Relaxed structures: R-3m Ti5Al2C3(0001) on Fm-3m Cu(110)

7 cells of Ti5Al2C3(0001) on 6 of Cu(110), with [10-10] along [1-10]; the film is strained by −0.1% and −4.8% in the plane and +1.5% along its normal. The learned potential PET-MAD placed the film on the substrate, for up to three pairs of terminations. DFT then relaxed up to 6 Å on each side of the interface, with the rest of the substrate held and the rest of the film rigid, and the same atoms of each slab alone.

The interface (14 Al, 21 C, 60 Cu and 35 Ti atoms), relaxed in r2SCAN+rVV10:
130
Lattice="-5.0479 0 0 -2.5239 -10.7081 0 0 0 40.32" pbc="T T F"
Cu -6.306 -8.925 6.606
Cu -3.782 -8.925 6.606
Cu -6.306 -5.356 6.606
Cu -3.782 -5.356 6.606
Cu -3.782 -1.787 6.606
Cu -1.258 -1.787 6.606
Cu -5.044 -7.141 7.741
Cu -2.52 -7.141 7.741
Cu -5.044 -3.571 7.741
Cu -2.52 -3.571 7.741
Cu -5.044 -0.002 7.741
Cu -2.52 -0.002 7.741
Cu -6.305 -8.923 9.039
Cu -3.781 -8.923 9.039
Cu -6.305 -5.354 9.039
Cu -3.781 -5.354 9.039
Cu -3.781 -1.784 9.039
Cu -1.257 -1.784 9.039
Cu -5.046 -7.139 10.274
Cu -2.523 -7.139 10.274
Cu -5.046 -3.57 10.274
Cu -2.523 -3.57 10.274
Cu -5.046 0 10.274
Cu -2.523 0 10.274
Cu -6.31 -8.924 11.512
Cu -3.786 -8.924 11.512
Cu -3.786 -5.354 11.512
Cu -1.262 -5.354 11.512
Cu -3.786 -1.785 11.512
Cu -1.262 -1.785 11.512
Cu -5.046 -10.707 12.766
Cu -5.048 -7.139 12.767
Cu -2.53 -7.138 12.767
Cu -5.053 -3.572 12.768
Cu -2.525 -3.568 12.766
Cu -0.009 -0.002 12.769
Cu -6.316 -8.925 14.028
Cu -3.791 -5.353 14.045
Cu -1.268 -5.356 14.041
Cu -3.793 -1.785 14.03
Cu -3.79 -8.922 14.056
Cu -1.266 -1.786 14.055
Cu -5.058 -7.139 15.258
Cu -2.529 -7.139 15.267
Cu -5.054 -3.569 15.265
Cu -2.533 -3.571 15.261
Cu -2.534 -0.003 15.256
Cu -0.003 0.001 15.269
Cu -6.311 -8.916 16.555
Cu -3.8 -8.938 16.619
Cu -3.795 -5.385 16.595
Cu -1.269 -5.327 16.587
Cu -3.79 -1.799 16.562
Cu -1.275 -1.765 16.618
Cu -7.542 -10.704 17.732
Cu -2.507 -7.167 17.726
Cu -5.079 -7.125 17.711
Cu -2.548 -3.59 17.715
Cu -5.04 -3.545 17.722
Cu -2.574 0 17.713
Ti -6.377 -9.116 19.712
Ti -3.854 -1.488 19.722
Ti -3.854 -7.605 19.844
Ti -6.38 -6.048 19.769
Ti -3.858 -4.552 19.787
Ti -1.329 -2.996 19.835
Ti -3.85 -10.655 19.862
C -5.57 -10.655 20.886
C -3.014 -9.125 20.892
C -5.567 -7.594 20.89
C -3.026 -6.066 20.895
C -5.553 -4.536 20.896
C -3.04 -3.008 20.891
C -0.492 -1.477 20.893
Ti -7.231 -10.654 22.192
Ti -4.726 -9.126 22.196
Ti -2.187 -7.595 22.194
Ti -4.721 -6.066 22.197
Ti -2.195 -4.536 22.197
Ti -4.712 -3.005 22.196
Ti -2.201 -1.476 22.196
C -3.88 -10.655 23.496
C -6.404 -9.125 23.494
C -3.88 -7.596 23.497
C -6.404 -6.065 23.496
C -3.88 -4.536 23.497
C -1.356 -3.005 23.497
C -3.88 -1.476 23.494
Ti -5.577 -10.654 24.597
Ti -3.053 -9.124 24.597
Ti -5.577 -7.595 24.597
Ti -3.053 -6.065 24.597
Ti -5.577 -4.535 24.597
Ti -3.053 -3.005 24.597
Ti -0.529 -1.476 24.597
Al -7.266 -10.653 26.898
Al -4.742 -9.123 26.898
Al -2.218 -7.593 26.898
Al -4.742 -6.063 26.898
Al -2.218 -4.534 26.898
Al -4.742 -3.004 26.898
Al -2.218 -1.474 26.898
Ti -5.571 -10.652 29.166
Ti -3.047 -9.122 29.166
Ti -5.571 -7.592 29.166
Ti -3.047 -6.062 29.166
Ti -5.571 -4.533 29.166
Ti -3.047 -3.003 29.166
Ti -0.523 -1.473 29.166
C -3.879 -10.652 30.331
C -6.403 -9.122 30.331
C -3.879 -7.592 30.331
C -6.403 -6.062 30.331
C -3.879 -4.533 30.331
C -1.355 -3.003 30.331
C -3.879 -1.473 30.331
Ti -7.235 -10.652 31.507
Ti -4.711 -9.122 31.507
Ti -2.187 -7.592 31.507
Ti -4.711 -6.062 31.507
Ti -2.187 -4.533 31.507
Ti -4.711 -3.003 31.507
Ti -2.187 -1.473 31.507
Al -5.524 -10.647 33.763
Al -3 -9.117 33.763
Al -5.524 -7.588 33.763
Al -3 -6.058 33.763
Al -5.524 -4.528 33.763
Al -3 -2.998 33.763
Al -0.476 -1.469 33.763

The strained slab of R-3m Ti5Al2C3(0001) alone (14 Al, 21 C and 35 Ti atoms), relaxed in r2SCAN+rVV10:
70
Lattice="-5.0479 0 0 -2.5239 -10.7081 0 0 0 28" pbc="T T F"
Ti -3.861 -10.657 7.044
Ti -6.384 -9.127 7.045
Ti -3.861 -7.597 7.044
Ti -6.384 -6.068 7.045
Ti -3.86 -4.538 7.045
Ti -1.337 -3.008 7.044
Ti -3.86 -1.478 7.045
C -5.557 -10.656 8.113
C -3.033 -9.126 8.113
C -5.557 -7.596 8.113
C -3.033 -6.067 8.113
C -5.557 -4.537 8.113
C -3.033 -3.007 8.113
C -0.509 -1.477 8.113
Ti -7.244 -10.656 9.44
Ti -4.72 -9.126 9.44
Ti -2.196 -7.596 9.44
Ti -4.72 -6.067 9.44
Ti -2.196 -4.537 9.44
Ti -4.72 -3.007 9.44
Ti -2.196 -1.477 9.44
C -3.884 -10.656 10.736
C -6.407 -9.126 10.736
C -3.884 -7.597 10.736
C -6.408 -6.067 10.736
C -3.884 -4.537 10.736
C -1.36 -3.007 10.736
C -3.884 -1.478 10.736
Ti -5.58 -10.655 11.835
Ti -3.057 -9.125 11.835
Ti -5.58 -7.596 11.835
Ti -3.057 -6.066 11.835
Ti -5.58 -4.536 11.835
Ti -3.057 -3.006 11.835
Ti -0.532 -1.477 11.835
Al -7.269 -10.654 14.137
Al -4.745 -9.124 14.137
Al -2.221 -7.594 14.137
Al -4.745 -6.065 14.137
Al -2.221 -4.535 14.137
Al -4.745 -3.005 14.137
Al -2.221 -1.475 14.137
Ti -5.574 -10.653 16.405
Ti -3.05 -9.123 16.405
Ti -5.574 -7.593 16.405
Ti -3.05 -6.064 16.405
Ti -5.574 -4.534 16.405
Ti -3.05 -3.004 16.405
Ti -0.526 -1.474 16.405
C -3.882 -10.653 17.569
C -6.406 -9.123 17.569
C -3.882 -7.593 17.569
C -6.406 -6.064 17.569
C -3.882 -4.534 17.569
C -1.358 -3.004 17.569
C -3.882 -1.474 17.569
Ti -7.238 -10.653 18.745
Ti -4.714 -9.123 18.745
Ti -2.19 -7.593 18.745
Ti -4.714 -6.064 18.745
Ti -2.19 -4.534 18.745
Ti -4.714 -3.004 18.745
Ti -2.19 -1.474 18.745
Al -5.527 -10.648 21.001
Al -3.003 -9.119 21.001
Al -5.527 -7.589 21.001
Al -3.003 -6.059 21.001
Al -5.527 -4.529 21.001
Al -3.003 -3 21.001
Al -0.479 -1.47 21.001

The interface (14 Al, 21 C, 60 Cu and 35 Ti atoms), relaxed in r2SCAN+rVV10:
130
Lattice="-5.0479 0 0 -2.5239 -10.7081 0 0 0 40.32" pbc="T T F"
Cu -6.306 -8.925 6.701
Cu -3.782 -8.925 6.701
Cu -6.306 -5.356 6.701
Cu -3.782 -5.356 6.701
Cu -3.782 -1.787 6.701
Cu -1.258 -1.787 6.701
Cu -5.044 -7.141 7.836
Cu -2.52 -7.141 7.836
Cu -5.044 -3.571 7.836
Cu -2.52 -3.571 7.836
Cu -5.044 -0.002 7.836
Cu -2.52 -0.002 7.836
Cu -6.305 -8.923 9.134
Cu -3.781 -8.923 9.134
Cu -6.305 -5.354 9.134
Cu -3.781 -5.354 9.134
Cu -3.781 -1.784 9.134
Cu -1.257 -1.784 9.134
Cu -5.046 -7.139 10.369
Cu -2.523 -7.139 10.369
Cu -5.046 -3.57 10.369
Cu -2.523 -3.57 10.369
Cu -5.046 0 10.369
Cu -2.523 0 10.369
Cu -6.31 -8.924 11.607
Cu -3.786 -8.924 11.607
Cu -3.786 -5.354 11.607
Cu -1.262 -5.354 11.607
Cu -3.786 -1.785 11.607
Cu -1.262 -1.785 11.607
Cu -5.05 -10.706 12.867
Cu -5.048 -7.139 12.87
Cu -2.525 -7.14 12.864
Cu -5.048 -3.568 12.87
Cu -2.526 -3.568 12.861
Cu -0.001 0 12.87
Cu -6.31 -8.919 14.133
Cu -3.788 -8.93 14.135
Cu -6.307 -5.354 14.126
Cu -3.793 -5.357 14.132
Cu -3.792 -1.776 14.134
Cu -1.261 -1.782 14.129
Cu -2.534 -3.568 15.338
Cu -2.521 -10.693 15.382
Cu -5.043 -7.153 15.381
Cu -2.531 -7.14 15.351
Cu -5.041 -3.561 15.381
Cu -2.529 -0.002 15.365
Cu -6.305 -5.358 16.619
Cu -1.264 -1.774 16.637
Cu -6.318 -8.923 16.672
Cu -3.792 -8.921 16.685
Cu -3.786 -5.355 16.678
Cu -3.788 -1.781 16.688
Cu -5.064 -10.673 17.84
Cu -2.515 -7.149 17.809
Cu -2.48 -3.568 17.776
Cu -5.085 -7.096 17.882
Cu -5.078 -3.581 17.873
Cu -0.039 -0.042 17.881
Al -1.241 -5.262 19.432
Al -1.255 -1.969 19.448
Al -6.323 -8.465 19.556
Al -3.793 -9.58 19.652
Al -3.694 -6.617 19.799
Al -3.649 -3.671 19.82
Al -3.73 -0.728 19.773
Ti -5.441 -9.775 21.948
Ti -5.454 -6.723 21.917
Ti -5.454 -3.658 21.904
Ti -0.403 -0.598 21.932
Ti -2.91 -8.256 21.953
Ti -2.897 -5.191 21.962
Ti -2.899 -2.123 21.96
C -4.614 -8.244 23.043
C -4.619 -5.188 23.026
C -4.617 -2.131 23.031
C -7.137 -9.783 23.05
C -2.083 -6.724 23.055
C -2.079 -3.658 23.054
C -2.085 -0.594 23.056
Ti -3.775 -9.778 24.348
Ti -6.298 -8.246 24.347
Ti -3.777 -6.717 24.344
Ti -1.248 -5.188 24.343
Ti -3.777 -3.659 24.343
Ti -1.248 -2.13 24.345
Ti -3.776 -0.599 24.347
C -5.462 -9.776 25.644
C -2.938 -8.247 25.644
C -5.462 -6.717 25.644
C -2.938 -5.187 25.644
C -5.462 -3.658 25.644
C -2.938 -2.128 25.644
C -0.414 -0.598 25.644
Ti -7.156 -9.777 26.755
Ti -4.632 -8.248 26.755
Ti -2.108 -6.718 26.755
Ti -4.632 -5.188 26.755
Ti -2.108 -3.658 26.755
Ti -4.632 -2.129 26.755
Ti -2.108 -0.599 26.755
Al -3.796 -9.776 29.056
Al -6.32 -8.246 29.056
Al -3.796 -6.716 29.056
Al -1.272 -5.187 29.056
Al -3.796 -3.657 29.056
Al -1.272 -2.127 29.056
Al -3.796 -0.598 29.056
Ti -7.149 -9.777 31.329
Ti -4.625 -8.247 31.329
Ti -2.101 -6.717 31.329
Ti -4.625 -5.187 31.329
Ti -2.101 -3.658 31.329
Ti -4.625 -2.128 31.329
Ti -2.101 -0.598 31.329
C -5.455 -9.777 32.493
C -2.931 -8.248 32.493
C -5.455 -6.718 32.493
C -2.931 -5.188 32.493
C -5.455 -3.658 32.493
C -2.931 -2.129 32.493
C -0.407 -0.599 32.493
Ti -3.767 -9.778 33.671
Ti -6.29 -8.248 33.671
Ti -3.767 -6.718 33.671
Ti -1.243 -5.189 33.671
Ti -3.767 -3.659 33.671
Ti -1.243 -2.129 33.671
Ti -3.767 -0.599 33.671

The strained slab of R-3m Ti5Al2C3(0001) alone (14 Al, 21 C and 35 Ti atoms), relaxed in r2SCAN+rVV10:
70
Lattice="-5.0479 0 0 -2.5239 -10.7081 0 0 0 28" pbc="T T F"
Al -3.737 -9.772 7.007
Al -6.261 -8.242 7.006
Al -3.737 -6.712 7.006
Al -6.261 -5.183 7.007
Al -3.737 -3.653 7.006
Al -1.213 -2.123 7.006
Al -3.737 -0.593 7.006
Ti -5.449 -9.774 9.271
Ti -2.925 -8.245 9.271
Ti -5.449 -6.715 9.271
Ti -2.925 -5.185 9.271
Ti -5.449 -3.655 9.271
Ti -2.925 -2.126 9.271
Ti -0.401 -0.596 9.271
C -7.142 -9.773 10.384
C -4.618 -8.243 10.384
C -2.094 -6.714 10.384
C -4.618 -5.184 10.384
C -2.094 -3.654 10.384
C -4.618 -2.124 10.384
C -2.094 -0.595 10.384
Ti -3.782 -9.773 11.678
Ti -6.306 -8.243 11.678
Ti -3.782 -6.713 11.678
Ti -1.258 -5.184 11.678
Ti -3.782 -3.654 11.678
Ti -1.258 -2.124 11.678
Ti -3.782 -0.595 11.678
C -5.469 -9.772 12.979
C -2.945 -8.242 12.979
C -5.469 -6.713 12.979
C -2.945 -5.183 12.979
C -5.469 -3.653 12.979
C -2.945 -2.123 12.979
C -0.421 -0.594 12.979
Ti -7.163 -9.773 14.089
Ti -4.639 -8.243 14.089
Ti -2.115 -6.714 14.089
Ti -4.639 -5.184 14.089
Ti -2.115 -3.654 14.089
Ti -4.639 -2.124 14.089
Ti -2.115 -0.595 14.089
Al -3.804 -9.772 16.39
Al -6.328 -8.242 16.39
Al -3.804 -6.712 16.39
Al -1.28 -5.183 16.39
Al -3.804 -3.653 16.39
Al -1.28 -2.123 16.39
Al -3.804 -0.593 16.39
Ti -7.156 -9.772 18.663
Ti -4.632 -8.243 18.663
Ti -2.108 -6.713 18.663
Ti -4.632 -5.183 18.663
Ti -2.108 -3.653 18.663
Ti -4.632 -2.124 18.663
Ti -2.108 -0.594 18.663
C -5.462 -9.773 19.827
C -2.938 -8.243 19.827
C -5.462 -6.714 19.827
C -2.938 -5.184 19.827
C -5.462 -3.654 19.827
C -2.938 -2.124 19.827
C -0.414 -0.595 19.827
Ti -3.774 -9.774 21.005
Ti -6.298 -8.244 21.005
Ti -3.774 -6.714 21.005
Ti -1.25 -5.184 21.005
Ti -3.774 -3.655 21.005
Ti -1.25 -2.125 21.005
Ti -3.774 -0.595 21.005

The interface (14 Al, 21 C, 60 Cu and 35 Ti atoms), relaxed in r2SCAN+rVV10:
130
Lattice="-5.0479 0 0 -2.5239 -10.7081 0 0 0 40.32" pbc="T T F"
Cu -6.306 -8.925 6.711
Cu -3.782 -8.925 6.711
Cu -6.306 -5.356 6.711
Cu -3.782 -5.356 6.711
Cu -3.782 -1.787 6.711
Cu -1.258 -1.787 6.711
Cu -5.044 -7.141 7.846
Cu -2.52 -7.141 7.846
Cu -5.044 -3.571 7.846
Cu -2.52 -3.571 7.846
Cu -5.044 -0.002 7.846
Cu -2.52 -0.002 7.846
Cu -6.305 -8.923 9.143
Cu -3.781 -8.923 9.143
Cu -6.305 -5.354 9.143
Cu -3.781 -5.354 9.143
Cu -3.781 -1.784 9.143
Cu -1.257 -1.784 9.143
Cu -5.046 -7.139 10.378
Cu -2.523 -7.139 10.378
Cu -5.046 -3.57 10.378
Cu -2.523 -3.57 10.378
Cu -5.046 0 10.378
Cu -2.523 0 10.378
Cu -6.31 -8.924 11.617
Cu -3.786 -8.924 11.617
Cu -3.786 -5.354 11.617
Cu -1.262 -5.354 11.617
Cu -3.786 -1.785 11.617
Cu -1.262 -1.785 11.617
Cu -5.046 -7.14 12.88
Cu -2.522 -7.141 12.871
Cu -5.048 -3.568 12.88
Cu -2.523 -3.568 12.872
Cu -5.046 -0.003 12.878
Cu -2.523 0.001 12.879
Cu -6.304 -8.932 14.142
Cu -3.785 -8.925 14.138
Cu -6.301 -5.353 14.138
Cu -3.788 -5.354 14.132
Cu -3.786 -1.787 14.14
Cu -1.259 -1.776 14.143
Cu -2.512 -7.139 15.348
Cu -7.567 -10.702 15.381
Cu -5.053 -7.152 15.389
Cu -5.053 -3.556 15.389
Cu -2.514 -3.568 15.352
Cu -2.524 -0.012 15.387
Cu -3.792 -5.354 16.62
Cu -6.303 -8.926 16.696
Cu -3.778 -8.933 16.654
Cu -6.308 -5.354 16.684
Cu -3.775 -1.782 16.667
Cu -1.254 -1.784 16.695
Cu -2.561 -7.142 17.787
Cu -2.547 -3.566 17.798
Cu -5.006 -10.66 17.881
Cu -5.014 -7.115 17.885
Cu -5.01 -3.605 17.888
Cu -5.013 -0.046 17.867
Al -3.81 -5.386 19.436
Al -3.781 -8.66 19.48
Al -3.775 -2.137 19.513
Al -1.27 -0.985 19.715
Al -6.34 -9.853 19.754
Al -6.443 -6.902 19.823
Al -1.379 -3.946 19.817
Ti -4.642 -9.998 21.945
Ti -4.636 -6.942 21.904
Ti -4.635 -3.872 21.908
Ti -4.645 -0.818 21.948
Ti -2.145 -8.475 21.96
Ti -2.152 -5.406 21.961
Ti -2.14 -2.339 21.958
C -2.961 -10.003 23.124
C -5.482 -8.463 23.1
C -2.967 -6.939 23.117
C -5.479 -5.407 23.085
C -2.966 -3.872 23.118
C -5.482 -2.352 23.103
C -2.959 -0.811 23.122
Ti -6.312 -9.994 24.28
Ti -3.796 -8.465 24.275
Ti -6.31 -6.934 24.266
Ti -3.8 -5.407 24.269
Ti -1.262 -3.88 24.267
Ti -3.795 -2.35 24.276
Ti -1.265 -0.82 24.279
Al -4.586 -9.998 26.565
Al -2.062 -8.468 26.565
Al -4.586 -6.938 26.565
Al -2.062 -5.409 26.565
Al -4.586 -3.879 26.565
Al -2.062 -2.349 26.565
Al -4.586 -0.819 26.565
Ti -6.277 -9.998 28.866
Ti -3.753 -8.468 28.866
Ti -6.277 -6.938 28.866
Ti -3.753 -5.409 28.866
Ti -1.229 -3.879 28.866
Ti -3.753 -2.349 28.866
Ti -1.229 -0.819 28.866
C -2.924 -9.998 29.973
C -5.448 -8.468 29.973
C -2.924 -6.938 29.973
C -5.448 -5.408 29.973
C -2.924 -3.879 29.973
C -5.448 -2.349 29.973
C -2.924 -0.819 29.973
Ti -4.615 -9.996 31.272
Ti -2.091 -8.466 31.272
Ti -4.615 -6.936 31.272
Ti -2.091 -5.407 31.272
Ti -4.615 -3.877 31.272
Ti -2.091 -2.347 31.272
Ti -4.615 -0.818 31.272
C -6.306 -9.999 32.603
C -3.782 -8.47 32.603
C -6.306 -6.94 32.603
C -3.782 -5.41 32.603
C -1.258 -3.88 32.603
C -3.782 -2.351 32.603
C -1.258 -0.821 32.603
Ti -2.955 -9.998 33.702
Ti -5.479 -8.469 33.702
Ti -2.955 -6.939 33.702
Ti -5.479 -5.409 33.702
Ti -2.955 -3.88 33.702
Ti -5.479 -2.35 33.702
Ti -2.955 -0.82 33.702

The strained slab of R-3m Ti5Al2C3(0001) alone (14 Al, 21 C and 35 Ti atoms), relaxed in r2SCAN+rVV10:
70
Lattice="-5.0479 0 0 -2.5239 -10.7081 0 0 0 28" pbc="T T F"
Al -6.374 -9.998 6.99
Al -3.85 -8.468 6.989
Al -6.373 -6.938 6.989
Al -3.849 -5.408 6.989
Al -1.326 -3.879 6.989
Al -3.849 -2.349 6.989
Al -1.326 -0.819 6.989
Ti -4.667 -9.997 9.242
Ti -2.143 -8.467 9.242
Ti -4.667 -6.937 9.242
Ti -2.143 -5.408 9.242
Ti -4.667 -3.878 9.242
Ti -2.143 -2.348 9.242
Ti -4.667 -0.819 9.242
C -2.978 -9.996 10.419
C -5.502 -8.467 10.419
C -2.978 -6.937 10.419
C -5.502 -5.407 10.419
C -2.978 -3.877 10.419
C -5.502 -2.348 10.419
C -2.978 -0.818 10.419
Ti -6.334 -9.997 11.575
Ti -3.81 -8.467 11.575
Ti -6.334 -6.937 11.575
Ti -3.81 -5.408 11.575
Ti -1.286 -3.878 11.575
Ti -3.81 -2.348 11.575
Ti -1.286 -0.819 11.575
Al -4.62 -9.996 13.865
Al -2.096 -8.466 13.865
Al -4.62 -6.937 13.865
Al -2.096 -5.407 13.865
Al -4.62 -3.877 13.865
Al -2.096 -2.348 13.865
Al -4.62 -0.818 13.865
Ti -6.311 -9.996 16.166
Ti -3.787 -8.466 16.166
Ti -6.311 -6.937 16.166
Ti -3.787 -5.407 16.166
Ti -1.263 -3.877 16.166
Ti -3.787 -2.348 16.166
Ti -1.263 -0.818 16.166
C -2.958 -9.996 17.273
C -5.482 -8.466 17.273
C -2.958 -6.937 17.273
C -5.482 -5.407 17.273
C -2.958 -3.877 17.273
C -5.482 -2.347 17.273
C -2.958 -0.818 17.273
Ti -4.649 -9.994 18.572
Ti -2.125 -8.465 18.572
Ti -4.649 -6.935 18.572
Ti -2.125 -5.405 18.572
Ti -4.649 -3.875 18.572
Ti -2.125 -2.346 18.572
Ti -4.649 -0.816 18.572
C -6.34 -9.998 19.903
C -3.816 -8.468 19.903
C -6.34 -6.938 19.903
C -3.816 -5.409 19.903
C -1.292 -3.879 19.903
C -3.816 -2.349 19.903
C -1.292 -0.819 19.903
Ti -2.989 -9.997 21.002
Ti -5.513 -8.467 21.002
Ti -2.989 -6.937 21.002
Ti -5.513 -5.408 21.002
Ti -2.989 -3.878 21.002
Ti -5.513 -2.348 21.002
Ti -2.989 -0.818 21.002
